Relaxed structures from a DFT study of Rh(Me-amd)(CO) adsorbed on Si-terminated MnP-type RhSi(011) (axes b < a < c)

They can include metastable forms and reference structures, such as a clean host or a free molecule. Learned potentials proposed many of the starting structures, and made any amorphous part.

A slab (C5H9N2ORh49Si48), relaxed in rev-vdW-DF2 with the first 48 atoms held:
114
Lattice="13.2151 0 0 -5.5688 11.9845 0 0 0 25" pbc="T T F"
Si 12.645 1.027 6
Si 5.431 1.414 6
Si 7.949 4.023 6
Si 0.735 4.41 6
Si 3.253 7.019 6
Si 9.255 7.406 6
Si -1.443 10.016 6
Si 4.559 10.403 6
Rh 10.353 0.718 6.726
Rh 1.421 2.201 6.726
Rh 5.657 3.714 6.726
Rh 9.94 5.197 6.726
Rh 0.961 6.71 6.726
Rh 5.244 8.194 6.726
Rh -3.735 9.707 6.726
Rh 0.548 11.19 6.726
Rh 3.475 0.243 6.992
Rh 7.711 1.756 6.992
Rh -1.221 3.239 6.992
Rh 3.015 4.752 6.992
Rh 7.298 6.235 6.992
Rh -1.681 7.748 6.992
Rh 2.602 9.231 6.992
Rh 6.838 10.744 6.992
Si 3.701 2.543 7.718
Si 9.702 2.93 7.718
Si -0.995 5.539 7.718
Si 5.006 5.926 7.718
Si 7.524 8.535 7.718
Si 0.31 8.922 7.718
Si 2.828 11.531 7.718
Si -4.386 11.918 7.718
Si 0.161 2.173 8.795
Si 6.162 2.559 8.795
Si 8.68 5.169 8.795
Si 1.466 5.556 8.795
Si 3.984 8.165 8.795
Si -3.23 8.552 8.795
Si -0.712 11.161 8.795
Si 5.289 11.548 8.795
Rh 6.848 0.35 9.521
Rh 11.084 1.863 9.521
Rh 2.152 3.346 9.521
Rh 6.388 4.859 9.521
Rh -2.544 6.343 9.521
Rh 1.692 7.856 9.521
Rh 5.975 9.339 9.521
Rh -3.004 10.852 9.521
Rh 4.221 1.398 9.731
Rh 8.443 2.923 9.729
Rh -0.474 4.392 9.742
Rh 3.747 5.915 9.739
Rh 8.048 7.386 9.73
Rh -0.952 8.915 9.735
Rh 7.566 11.898 9.728
Rh 3.365 10.412 9.768
Si 9.113 0.739 10.492
Si 1.907 1.082 10.505
Si 4.431 3.702 10.478
Si 10.446 4.082 10.501
Si -0.275 6.708 10.482
Si 5.759 7.067 10.483
Si 8.258 9.692 10.49
Si 1.05 10.079 10.472
Si 11.723 0.8 11.558
Si 4.743 9.394 11.63
Si 5.621 0.462 11.663
Si 0.927 3.454 11.665
Si 7.026 3.785 11.659
Si 9.447 6.456 11.67
Si 2.318 6.779 11.664
Si -2.421 9.805 11.71
Rh 3.305 0.174 12.24
Rh 2.431 9.148 12.245
Rh 7.749 1.572 12.293
Rh -1.374 3.148 12.27
Rh 3.024 4.568 12.273
Rh 7.148 6.162 12.266
Rh -1.685 7.579 12.277
Rh 6.819 10.538 12.259
Rh 4.179 11.555 12.447
Rh 5.046 2.64 12.496
Rh 9.232 4.157 12.517
Rh 0.325 5.637 12.491
Rh 4.545 7.155 12.51
Rh 8.837 8.637 12.501
Rh -0.162 10.161 12.494
Rh 0.716 1.156 12.601
Si 2.763 2.33 13.02
Si 5.259 4.94 13.042
Si -1.979 5.329 13.043
Si 0.542 7.947 13.037
Si 6.55 8.321 13.074
Si 1.855 11.329 13.051
Si -4.188 10.943 13.249
Si 9.895 1.991 13.256
Rh 11.641 0.689 14.054
H -0.14 3.216 14.91
N 0.357 1.186 15.014
N -4.207 11.065 15.077
H -3.684 9.049 15.157
C 5.21 11.597 15.291
C 0.304 2.522 15.633
C 1.043 0.239 15.684
C -3.685 9.92 15.831
H 1.308 2.895 15.896
O 4.665 10.906 16.047
H -2.648 10.084 16.163
H -0.325 2.519 16.538
H -4.323 9.685 16.696
H 2.354 1.241 17.036
C 1.528 0.51 17.078
H -3.663 11.595 17.57
H 0.737 0.951 17.698

A slab (C5H9N2ORh49Si48), relaxed in rev-vdW-DF2 with the first 48 atoms held:
114
Lattice="13.2151 0 0 -5.5688 11.9845 0 0 0 25" pbc="T T F"
Si 12.645 1.027 6
Si 5.431 1.414 6
Si 7.949 4.023 6
Si 0.735 4.41 6
Si 3.253 7.019 6
Si 9.255 7.406 6
Si -1.443 10.016 6
Si 4.559 10.403 6
Rh 10.353 0.718 6.726
Rh 1.421 2.201 6.726
Rh 5.657 3.714 6.726
Rh 9.94 5.197 6.726
Rh 0.961 6.71 6.726
Rh 5.244 8.194 6.726
Rh -3.735 9.707 6.726
Rh 0.548 11.19 6.726
Rh 3.475 0.243 6.992
Rh 7.711 1.756 6.992
Rh -1.221 3.239 6.992
Rh 3.015 4.752 6.992
Rh 7.298 6.235 6.992
Rh -1.681 7.748 6.992
Rh 2.602 9.231 6.992
Rh 6.838 10.744 6.992
Si 3.701 2.543 7.718
Si 9.702 2.93 7.718
Si -0.995 5.539 7.718
Si 5.006 5.926 7.718
Si 7.524 8.535 7.718
Si 0.31 8.922 7.718
Si 2.828 11.531 7.718
Si -4.386 11.918 7.718
Si 0.161 2.173 8.795
Si 6.162 2.559 8.795
Si 8.68 5.169 8.795
Si 1.466 5.556 8.795
Si 3.984 8.165 8.795
Si -3.23 8.552 8.795
Si -0.712 11.161 8.795
Si 5.289 11.548 8.795
Rh 6.848 0.35 9.521
Rh 11.084 1.863 9.521
Rh 2.152 3.346 9.521
Rh 6.388 4.859 9.521
Rh -2.544 6.343 9.521
Rh 1.692 7.856 9.521
Rh 5.975 9.339 9.521
Rh -3.004 10.852 9.521
Rh 4.22 1.398 9.73
Rh 8.443 2.923 9.729
Rh -0.474 4.392 9.742
Rh 3.747 5.915 9.739
Rh 8.048 7.386 9.73
Rh -0.952 8.914 9.735
Rh 7.567 11.899 9.729
Rh 3.365 10.412 9.768
Si 9.114 0.739 10.49
Si 1.905 1.083 10.509
Si 4.431 3.701 10.477
Si 10.446 4.082 10.501
Si -0.275 6.708 10.481
Si 5.759 7.067 10.483
Si 8.258 9.692 10.49
Si 1.05 10.078 10.472
Si 11.724 0.8 11.559
Si 4.744 9.394 11.63
Si 5.621 0.46 11.662
Si 0.925 3.45 11.664
Si 7.025 3.785 11.658
Si 9.448 6.456 11.669
Si 2.319 6.778 11.664
Si -2.419 9.804 11.708
Rh 3.307 0.174 12.239
Rh 2.431 9.147 12.245
Rh 7.748 1.572 12.29
Rh -1.375 3.147 12.271
Rh 3.024 4.567 12.272
Rh 7.148 6.162 12.266
Rh -1.685 7.578 12.278
Rh 6.82 10.539 12.262
Rh 4.179 11.554 12.445
Rh 5.046 2.64 12.495
Rh 9.231 4.158 12.516
Rh 0.325 5.635 12.49
Rh 4.545 7.155 12.51
Rh 8.837 8.637 12.5
Rh -0.162 10.16 12.494
Rh 0.715 1.154 12.614
Si 2.765 2.328 13.019
Si 5.259 4.94 13.041
Si -1.979 5.328 13.044
Si 0.542 7.945 13.037
Si 1.855 11.329 13.05
Si 6.55 8.321 13.074
Si -4.181 10.941 13.246
Si 9.89 1.993 13.255
Rh 11.633 0.693 14.056
H -0.098 3.225 14.879
N 0.369 1.187 14.989
H -3.579 9.075 15.14
N -4.196 11.066 15.076
C 5.195 11.598 15.288
C 0.314 2.522 15.613
C 1.023 0.228 15.682
C -3.659 9.928 15.831
H 1.315 2.879 15.909
O 4.647 10.905 16.04
H -2.651 10.137 16.223
H -0.343 2.526 16.498
H -4.329 9.641 16.655
C 1.419 0.475 17.108
H 2.254 1.196 17.135
H -3.821 11.548 17.613
H 0.59 0.918 17.677

A slab (C5H9N2ORh49Si48), relaxed in rev-vdW-DF2 with the first 48 atoms held:
114
Lattice="13.2151 0 0 -5.5688 11.9845 0 0 0 25" pbc="T T F"
Si 12.645 1.027 6
Si 5.431 1.414 6
Si 7.949 4.023 6
Si 0.735 4.41 6
Si 3.253 7.019 6
Si 9.255 7.406 6
Si -1.443 10.016 6
Si 4.559 10.403 6
Rh 10.353 0.718 6.726
Rh 1.421 2.201 6.726
Rh 5.657 3.714 6.726
Rh 9.94 5.197 6.726
Rh 0.961 6.71 6.726
Rh 5.244 8.194 6.726
Rh -3.735 9.707 6.726
Rh 0.548 11.19 6.726
Rh 3.475 0.243 6.992
Rh 7.711 1.756 6.992
Rh -1.221 3.239 6.992
Rh 3.015 4.752 6.992
Rh 7.298 6.235 6.992
Rh -1.681 7.748 6.992
Rh 2.602 9.231 6.992
Rh 6.838 10.744 6.992
Si 3.701 2.543 7.718
Si 9.702 2.93 7.718
Si -0.995 5.539 7.718
Si 5.006 5.926 7.718
Si 7.524 8.535 7.718
Si 0.31 8.922 7.718
Si 2.828 11.531 7.718
Si -4.386 11.918 7.718
Si 0.161 2.173 8.795
Si 6.162 2.559 8.795
Si 8.68 5.169 8.795
Si 1.466 5.556 8.795
Si 3.984 8.165 8.795
Si -3.23 8.552 8.795
Si -0.712 11.161 8.795
Si 5.289 11.548 8.795
Rh 6.848 0.35 9.521
Rh 11.084 1.863 9.521
Rh 2.152 3.346 9.521
Rh 6.388 4.859 9.521
Rh -2.544 6.343 9.521
Rh 1.692 7.856 9.521
Rh 5.975 9.339 9.521
Rh -3.004 10.852 9.521
Rh 4.222 1.395 9.736
Rh 8.453 2.933 9.749
Rh -0.472 4.391 9.729
Rh 3.744 5.916 9.732
Rh 8.046 7.38 9.724
Rh 3.357 10.382 9.735
Rh 7.567 11.914 9.726
Rh -0.949 8.907 9.756
Si 9.132 0.704 10.474
Si 1.926 1.084 10.488
Si 4.421 3.706 10.485
Si 10.477 4.072 10.497
Si -0.27 6.694 10.507
Si 5.748 7.093 10.483
Si 8.235 9.709 10.455
Si 1.072 10.067 10.479
Si 6.98 3.77 11.647
Si 9.437 6.42 11.556
Si -2.37 9.811 11.641
Si 5.609 0.463 11.664
Si 11.712 0.785 11.67
Si 0.908 3.463 11.665
Si 2.308 6.783 11.683
Si 4.793 9.406 11.733
Rh 7.146 6.142 12.23
Rh 3.313 0.172 12.271
Rh 7.706 1.561 12.251
Rh -1.389 3.164 12.291
Rh 3.003 4.574 12.268
Rh -1.74 7.566 12.279
Rh 2.45 9.141 12.271
Rh 6.841 10.55 12.252
Rh 0.715 1.168 12.51
Rh 5.009 2.64 12.507
Rh 9.187 4.139 12.471
Rh 0.286 5.627 12.524
Rh 4.552 7.143 12.488
Rh 8.861 8.667 12.452
Rh -0.152 10.148 12.489
Rh 4.149 11.61 12.49
Si 9.934 1.936 13.041
Si 1.847 11.319 13.031
Si 2.701 2.346 13.053
Si 5.235 4.947 13.05
Si 0.522 7.931 13.05
Si -4.164 10.937 13.056
Si -1.968 5.282 13.257
Si 6.634 8.278 13.278
Rh 9.416 6.526 14.045
C -2.992 7.819 15.103
N 6.675 8.18 15.094
H 6.304 10.229 15.218
H 8.417 4.14 15.33
N 7.786 6.133 15.368
C 6.87 6.993 15.759
O -2.513 8.602 15.809
C 6.084 9.324 15.805
H 4.988 9.25 15.899
H 6.8 4.349 16.036
C 7.806 4.795 15.964
H 5.221 5.889 16.538
H 6.537 9.442 16.799
C 5.947 6.641 16.896
H 8.258 4.821 16.97
H 5.376 7.505 17.246
H 6.486 6.201 17.745

A slab (C5H9N2ORh49Si48), relaxed in rev-vdW-DF2 with the first 48 atoms held:
114
Lattice="13.2151 0 0 -5.5688 11.9845 0 0 0 25" pbc="T T F"
Si 12.645 1.027 6
Si 5.431 1.414 6
Si 7.949 4.023 6
Si 0.735 4.41 6
Si 3.253 7.019 6
Si 9.255 7.406 6
Si -1.443 10.016 6
Si 4.559 10.403 6
Rh 10.353 0.718 6.726
Rh 1.421 2.201 6.726
Rh 5.657 3.714 6.726
Rh 9.94 5.197 6.726
Rh 0.961 6.71 6.726
Rh 5.244 8.194 6.726
Rh -3.735 9.707 6.726
Rh 0.548 11.19 6.726
Rh 3.475 0.243 6.992
Rh 7.711 1.756 6.992
Rh -1.221 3.239 6.992
Rh 3.015 4.752 6.992
Rh 7.298 6.235 6.992
Rh -1.681 7.748 6.992
Rh 2.602 9.231 6.992
Rh 6.838 10.744 6.992
Si 3.701 2.543 7.718
Si 9.702 2.93 7.718
Si -0.995 5.539 7.718
Si 5.006 5.926 7.718
Si 7.524 8.535 7.718
Si 0.31 8.922 7.718
Si 2.828 11.531 7.718
Si -4.386 11.918 7.718
Si 0.161 2.173 8.795
Si 6.162 2.559 8.795
Si 8.68 5.169 8.795
Si 1.466 5.556 8.795
Si 3.984 8.165 8.795
Si -3.23 8.552 8.795
Si -0.712 11.161 8.795
Si 5.289 11.548 8.795
Rh 6.848 0.35 9.521
Rh 11.084 1.863 9.521
Rh 2.152 3.346 9.521
Rh 6.388 4.859 9.521
Rh -2.544 6.343 9.521
Rh 1.692 7.856 9.521
Rh 5.975 9.339 9.521
Rh -3.004 10.852 9.521
Rh 4.225 1.395 9.736
Rh 8.455 2.936 9.75
Rh -0.472 4.395 9.723
Rh 3.745 5.915 9.729
Rh 8.044 7.378 9.734
Rh -0.951 8.91 9.738
Rh 3.351 10.383 9.736
Rh 7.571 11.905 9.735
Si 9.13 0.709 10.48
Si 1.934 1.078 10.48
Si 4.43 3.704 10.476
Si 10.465 4.093 10.507
Si -0.28 6.704 10.5
Si 5.748 7.077 10.489
Si 8.261 9.685 10.491
Si 1.061 10.068 10.489
Si 0.916 3.449 11.646
Si 9.45 6.441 11.581
Si 5.624 0.467 11.664
Si 11.709 0.792 11.664
Si 7.004 3.784 11.65
Si 2.321 6.801 11.673
Si 4.746 9.449 11.67
Si -2.368 9.79 11.652
Rh -1.39 3.158 12.232
Rh 3.016 4.58 12.247
Rh 3.322 0.172 12.267
Rh 7.72 1.576 12.264
Rh 7.132 6.14 12.295
Rh -1.69 7.598 12.252
Rh 2.444 9.154 12.279
Rh 6.846 10.561 12.258
Rh 0.721 1.165 12.501
Rh 5.02 2.644 12.501
Rh 9.197 4.171 12.488
Rh 0.321 5.605 12.48
Rh 4.549 7.163 12.516
Rh -0.143 10.17 12.508
Rh 4.156 11.629 12.499
Rh 8.848 8.66 12.576
Si 2.715 2.349 13.04
Si 0.522 7.921 13.045
Si 1.852 11.335 13.048
Si 9.948 1.961 13.052
Si 5.234 4.941 13.056
Si 6.547 8.339 13.078
Si -4.141 10.95 13.058
Si -1.767 5.16 13.551
Rh 9.549 6.404 14.003
H 0.496 4.389 15.035
C -3.079 7.849 15.026
N -1.561 4.621 15.284
N 9.411 5.016 15.576
H 7.347 5.273 15.62
C -0.286 4.069 15.74
H -0.286 2.966 15.756
O -2.647 8.637 15.761
C 10.516 4.439 16.004
C 8.124 4.795 16.228
H 7.877 3.723 16.303
H -0.02 4.45 16.738
H 10.828 2.523 16.91
C 10.56 3.549 17.211
H 8.096 5.246 17.235
H 9.604 3.52 17.738
H 11.335 3.891 17.912
